Relaxed structures: P63mc BeO(10-10) on P-3m1 Mg3Sb2(10-11)

6 cells of BeO(10-10) on 2 of Mg3Sb2(10-11), with [0001] along [1-210]; the film is strained by +4.4% and +1.8% in the plane and −1.1% along its normal. The learned potential PET-MAD placed the film on the substrate, for up to three pairs of terminations. DFT then relaxed up to 6 Å on each side of the interface, with the rest of the substrate held and the rest of the film rigid, and the same atoms of each slab alone.

The interface (84 Be, 42 Mg, 84 O and 28 Sb atoms), relaxed in r2SCAN+rVV10:
238
Lattice="4.5591 0 0 0 16.4286 0 0 0 53.76" pbc="T T F"
Mg 4.556 1.534 7.406
Mg 2.276 9.749 7.406
Sb 2.276 3.074 7.775
Sb 4.556 11.288 7.775
Sb 2.277 7.112 8.417
Sb 4.556 15.327 8.417
Mg 4.558 5.121 8.46
Mg 2.279 13.335 8.46
Mg 2.276 0.375 9.255
Mg 4.555 8.589 9.255
Mg 2.282 3.335 10.606
Mg 0.002 11.549 10.606
Sb 4.558 4.881 11.332
Sb 2.278 13.095 11.332
Mg 2.284 6.996 11.54
Mg 0.004 15.21 11.54
Sb 2.28 0.794 12.038
Sb 0 9.008 12.038
Mg 0 2.308 12.709
Mg 2.28 10.523 12.709
Mg 0 5.255 14.096
Mg 2.28 13.469 14.096
Sb 2.28 6.769 14.766
Sb 0 14.983 14.766
Mg 2.28 0.623 15.133
Mg 0 8.838 15.133
Sb 0 2.692 15.501
Sb 2.28 10.906 15.501
Mg 2.28 4.206 16.171
Mg 0 12.42 16.171
Mg 2.28 7.153 17.558
Mg 0 15.367 17.558
Sb 2.28 0.453 18.229
Sb 0 8.667 18.229
Mg 0 2.521 18.596
Mg 2.28 10.735 18.596
Sb 2.28 4.589 18.963
Sb 0 12.804 18.963
Mg 0 6.104 19.634
Mg 2.28 14.318 19.634
Mg 2.28 0.836 21.02
Mg 0 9.05 21.02
Sb 0 2.35 21.691
Sb 2.28 10.565 21.691
Mg 2.28 4.419 22.058
Mg 0 12.633 22.058
Sb 0 6.487 22.425
Sb 2.28 14.701 22.425
Mg 2.28 8.002 23.096
Mg 0 16.216 23.096
Mg 0 2.734 24.482
Mg 2.28 10.948 24.482
Sb 4.545 12.381 25.238
Sb 2.296 4.165 25.264
Mg 4.51 6.323 25.348
Mg 2.334 14.547 25.345
Sb 0.172 0.134 25.866
Sb 2.115 8.341 25.868
Mg 2.471 1.673 26.799
Mg 4.378 9.888 26.78
Mg 4.545 14.067 27.539
Mg 2.299 5.858 27.577
Sb 2.262 14.091 29.03
Sb 0.024 5.879 29.088
Sb 3.401 1.778 29.496
Sb 3.517 10.014 29.483
Mg 1.131 0.062 29.92
Mg 1.17 8.29 29.914
Mg 1.072 3.456 29.987
Mg 1.22 11.666 29.964
O 1.462 8.455 31.949
O 1.375 0.243 31.961
Be 2.977 0.292 32.046
Be 3.013 2.948 31.997
O 1.397 3.019 31.978
O 1.43 11.232 31.974
Be 3.041 11.174 32.022
O 1.495 5.72 32.066
Be 3.032 5.726 32.089
Be 3.055 8.5 32.068
O 1.379 13.938 32.1
Be 2.925 13.947 32.052
O 3.682 4.341 32.627
Be 0.875 7.07 32.646
O 3.701 7.114 32.627
Be 0.848 9.844 32.645
O 3.647 12.57 32.62
O 3.623 15.328 32.609
Be 0.803 1.631 32.658
O 3.643 1.617 32.716
Be 0.855 4.387 32.685
O 3.684 9.836 32.721
Be 0.816 12.594 32.694
Be 0.794 15.29 32.67
O 1.369 1.622 34.242
Be 3.088 4.349 34.235
Be 3.097 7.101 34.243
O 1.388 9.833 34.239
Be 3.071 12.569 34.234
Be 3.062 15.317 34.236
Be 3.076 1.623 34.265
O 1.384 4.35 34.27
O 1.395 7.108 34.255
Be 3.094 9.838 34.267
O 1.369 12.558 34.275
O 1.361 15.327 34.264
O 3.645 0.247 34.985
Be 0.81 0.254 34.997
Be 0.818 2.988 34.997
O 3.654 2.992 34.988
Be 0.832 5.729 34.992
O 3.661 5.727 34.968
Be 0.828 8.465 34.991
O 3.662 8.461 34.989
Be 0.82 11.199 34.998
O 3.655 11.208 34.987
Be 0.815 13.943 34.994
O 3.644 13.943 34.965
O 1.376 0.251 36.543
Be 3.091 0.252 36.534
O 1.376 2.989 36.543
Be 3.091 2.99 36.534
O 1.376 5.727 36.543
Be 3.091 5.729 36.534
O 1.376 8.465 36.543
Be 3.091 8.467 36.534
O 1.376 11.203 36.543
Be 3.091 11.205 36.534
O 1.376 13.941 36.543
Be 3.091 13.943 36.534
Be 0.812 1.623 37.3
O 3.656 1.619 37.291
Be 0.812 4.361 37.3
O 3.656 4.357 37.291
Be 0.812 7.099 37.3
O 3.656 7.095 37.291
Be 0.812 9.837 37.3
O 3.656 9.833 37.291
Be 0.812 12.575 37.3
O 3.656 12.571 37.291
Be 0.812 15.313 37.3
O 3.656 15.309 37.291
O 1.376 1.62 38.847
Be 3.091 1.621 38.837
O 1.376 4.358 38.847
Be 3.091 4.359 38.837
O 1.376 7.096 38.847
Be 3.091 7.098 38.837
O 1.376 9.834 38.847
Be 3.091 9.836 38.837
O 1.376 12.572 38.847
Be 3.091 12.574 38.837
O 1.376 15.31 38.847
Be 3.091 15.312 38.837
O 3.656 0.25 39.595
Be 0.812 0.254 39.603
Be 0.812 2.992 39.603
O 3.656 2.988 39.595
Be 0.812 5.73 39.603
O 3.656 5.726 39.595
Be 0.812 8.468 39.603
O 3.656 8.464 39.595
Be 0.812 11.206 39.603
O 3.656 11.202 39.595
Be 0.812 13.944 39.603
O 3.656 13.94 39.595
Be 3.091 0.252 41.141
Be 3.091 2.99 41.141
Be 3.091 5.729 41.141
Be 3.091 8.467 41.141
Be 3.091 11.205 41.141
Be 3.091 13.943 41.141
O 1.376 0.251 41.15
O 1.376 2.989 41.15
O 1.376 5.727 41.15
O 1.376 8.465 41.15
O 1.376 11.203 41.15
O 1.376 13.941 41.15
Be 0.812 1.623 41.907
O 3.656 1.619 41.898
Be 0.812 4.361 41.907
O 3.656 4.357 41.898
Be 0.812 7.099 41.907
O 3.656 7.095 41.898
Be 0.812 9.837 41.907
O 3.656 9.833 41.898
Be 0.812 12.575 41.907
O 3.656 12.571 41.898
Be 0.812 15.313 41.907
O 3.656 15.309 41.898
O 1.379 1.621 43.461
Be 3.11 1.621 43.453
O 1.379 4.359 43.461
Be 3.11 4.359 43.453
O 1.379 7.098 43.461
Be 3.11 7.097 43.453
O 1.379 9.836 43.461
Be 3.11 9.836 43.453
O 1.379 12.574 43.461
Be 3.11 12.574 43.453
O 1.379 15.312 43.461
Be 3.11 15.312 43.453
Be 0.798 0.253 44.165
O 3.668 0.252 44.179
Be 0.798 2.991 44.165
O 3.668 2.99 44.179
Be 0.798 5.729 44.165
O 3.668 5.728 44.179
Be 0.798 8.467 44.165
O 3.668 8.466 44.179
Be 0.798 11.205 44.165
O 3.668 11.204 44.179
Be 0.798 13.943 44.165
O 3.668 13.943 44.179
O 1.383 0.253 45.798
Be 3.123 0.253 45.832
O 1.383 2.991 45.798
Be 3.123 2.991 45.832
O 1.383 5.729 45.798
Be 3.123 5.729 45.832
O 1.383 8.467 45.798
Be 3.123 8.467 45.832
O 1.383 11.205 45.798
Be 3.123 11.205 45.832
O 1.383 13.943 45.798
Be 3.123 13.943 45.832
Be 0.66 1.622 46.227
Be 0.66 4.36 46.227
Be 0.66 7.098 46.227
Be 0.66 9.837 46.227
Be 0.66 12.575 46.227
Be 0.66 15.313 46.227
O 3.712 1.622 46.421
O 3.712 4.36 46.421
O 3.712 7.098 46.421
O 3.712 9.836 46.421
O 3.712 12.574 46.421
O 3.712 15.312 46.421

The strained slab of P63mc BeO(10-10) alone (84 Be and 84 O atoms), relaxed in r2SCAN+rVV10:
168
Lattice="4.5591 0 0 0 16.4286 0 0 0 28" pbc="T T F"
O 1.43 0.126 6.792
O 1.43 2.863 6.792
O 1.43 5.602 6.792
O 1.43 8.339 6.792
O 1.43 11.078 6.792
O 1.43 13.816 6.792
Be 2.935 0.126 6.977
Be 2.935 2.864 6.977
Be 2.935 5.602 6.977
Be 2.935 8.34 6.977
Be 2.935 11.078 6.977
Be 2.935 13.816 6.977
Be 0.84 1.494 7.374
O 3.653 1.495 7.412
Be 0.841 4.233 7.374
O 3.654 4.233 7.412
Be 0.841 6.971 7.374
O 3.653 6.971 7.412
Be 0.841 9.709 7.374
O 3.654 9.709 7.412
Be 0.84 12.447 7.374
O 3.653 12.447 7.412
Be 0.841 15.185 7.374
O 3.653 15.185 7.412
O 1.385 1.494 9.041
Be 3.074 1.495 9.049
O 1.385 4.232 9.041
Be 3.074 4.233 9.049
O 1.385 6.971 9.041
Be 3.074 6.971 9.049
O 1.385 9.709 9.041
Be 3.074 9.708 9.049
O 1.385 12.447 9.041
Be 3.074 12.447 9.049
O 1.385 15.185 9.041
Be 3.074 15.185 9.049
Be 0.831 0.125 9.763
O 3.654 0.126 9.757
Be 0.831 2.863 9.763
O 3.654 2.864 9.757
Be 0.831 5.601 9.763
O 3.654 5.602 9.757
Be 0.831 8.34 9.763
O 3.655 8.339 9.757
Be 0.831 11.078 9.763
O 3.654 11.078 9.757
Be 0.831 13.816 9.763
O 3.654 13.816 9.757
O 1.375 0.125 11.322
Be 3.09 0.126 11.313
O 1.375 2.863 11.322
Be 3.09 2.864 11.313
O 1.375 5.601 11.322
Be 3.09 5.602 11.313
O 1.375 8.339 11.322
Be 3.09 8.341 11.313
O 1.375 11.077 11.322
Be 3.09 11.079 11.313
O 1.375 13.815 11.322
Be 3.09 13.817 11.313
Be 0.811 1.496 12.079
O 3.655 1.493 12.07
Be 0.811 4.235 12.079
O 3.655 4.231 12.07
Be 0.811 6.973 12.079
O 3.655 6.969 12.07
Be 0.811 9.711 12.079
O 3.655 9.707 12.07
Be 0.811 12.449 12.079
O 3.655 12.445 12.07
Be 0.811 15.187 12.079
O 3.655 15.183 12.07
O 1.375 1.494 13.626
Be 3.09 1.495 13.617
O 1.375 4.232 13.626
Be 3.09 4.233 13.617
O 1.375 6.97 13.626
Be 3.09 6.971 13.617
O 1.375 9.708 13.626
Be 3.09 9.71 13.617
O 1.375 12.446 13.626
Be 3.09 12.448 13.617
O 1.375 15.184 13.626
Be 3.09 15.186 13.617
Be 0.811 0.127 14.383
O 3.655 0.124 14.374
Be 0.811 2.865 14.383
O 3.655 2.862 14.374
Be 0.811 5.604 14.383
O 3.655 5.6 14.374
Be 0.811 8.342 14.383
O 3.655 8.338 14.374
Be 0.811 11.08 14.383
O 3.655 11.076 14.374
Be 0.811 13.818 14.383
O 3.655 13.814 14.374
O 1.375 0.125 15.93
Be 3.09 0.126 15.92
O 1.375 2.863 15.93
Be 3.09 2.864 15.92
O 1.375 5.601 15.93
Be 3.09 5.602 15.92
O 1.375 8.339 15.93
Be 3.09 8.341 15.92
O 1.375 11.077 15.93
Be 3.09 11.079 15.92
O 1.375 13.815 15.93
Be 3.09 13.817 15.92
Be 0.811 1.496 16.686
O 3.655 1.493 16.678
Be 0.811 4.235 16.686
O 3.655 4.231 16.678
Be 0.811 6.973 16.686
O 3.655 6.969 16.678
Be 0.811 9.711 16.686
O 3.655 9.707 16.678
Be 0.811 12.449 16.686
O 3.655 12.445 16.678
Be 0.811 15.187 16.686
O 3.655 15.183 16.678
O 1.379 1.495 18.24
Be 3.109 1.495 18.233
O 1.379 4.233 18.24
Be 3.109 4.233 18.233
O 1.379 6.971 18.24
Be 3.109 6.971 18.233
O 1.379 9.71 18.24
Be 3.109 9.709 18.233
O 1.379 12.448 18.24
Be 3.109 12.447 18.233
O 1.379 15.186 18.24
Be 3.109 15.185 18.233
Be 0.797 0.127 18.944
Be 0.797 2.865 18.944
Be 0.797 5.603 18.944
Be 0.797 8.341 18.944
Be 0.797 11.079 18.944
Be 0.797 13.817 18.944
O 3.667 0.126 18.958
O 3.667 2.864 18.958
O 3.667 5.602 18.958
O 3.667 8.34 18.958
O 3.667 11.078 18.958
O 3.667 13.816 18.958
O 1.382 0.126 20.578
Be 3.123 0.127 20.612
O 1.382 2.865 20.578
Be 3.123 2.865 20.612
O 1.382 5.603 20.578
Be 3.123 5.603 20.612
O 1.382 8.341 20.578
Be 3.123 8.341 20.612
O 1.382 11.079 20.578
Be 3.123 11.079 20.612
O 1.382 13.817 20.578
Be 3.123 13.817 20.612
Be 0.659 1.496 21.007
Be 0.659 4.234 21.007
Be 0.659 6.972 21.007
Be 0.659 9.71 21.007
Be 0.659 12.448 21.007
Be 0.659 15.187 21.007
O 3.712 1.495 21.201
O 3.712 4.234 21.201
O 3.712 6.972 21.201
O 3.712 9.71 21.201
O 3.712 12.448 21.201
O 3.712 15.186 21.201
